Relaxed crystal structures

CeRe2CuSi2 (Cmcm), relaxed in PBE:
{"group": "Cmcm", "cell": {"a": 4.078, "b": 23.793, "c": 4.125}, "sites": [["Ce", "4c", 0, 0.1437, 0.25], ["Re", "4c", 0, 0.5372, 0.25], ["Re", "4c", 0, 0.967, 0.25], ["Cu", "4c", 0, 0.7494, 0.25], ["Si", "4c", 0, 0.4038, 0.25], ["Si", "4c", 0, 0.3029, 0.25]]}
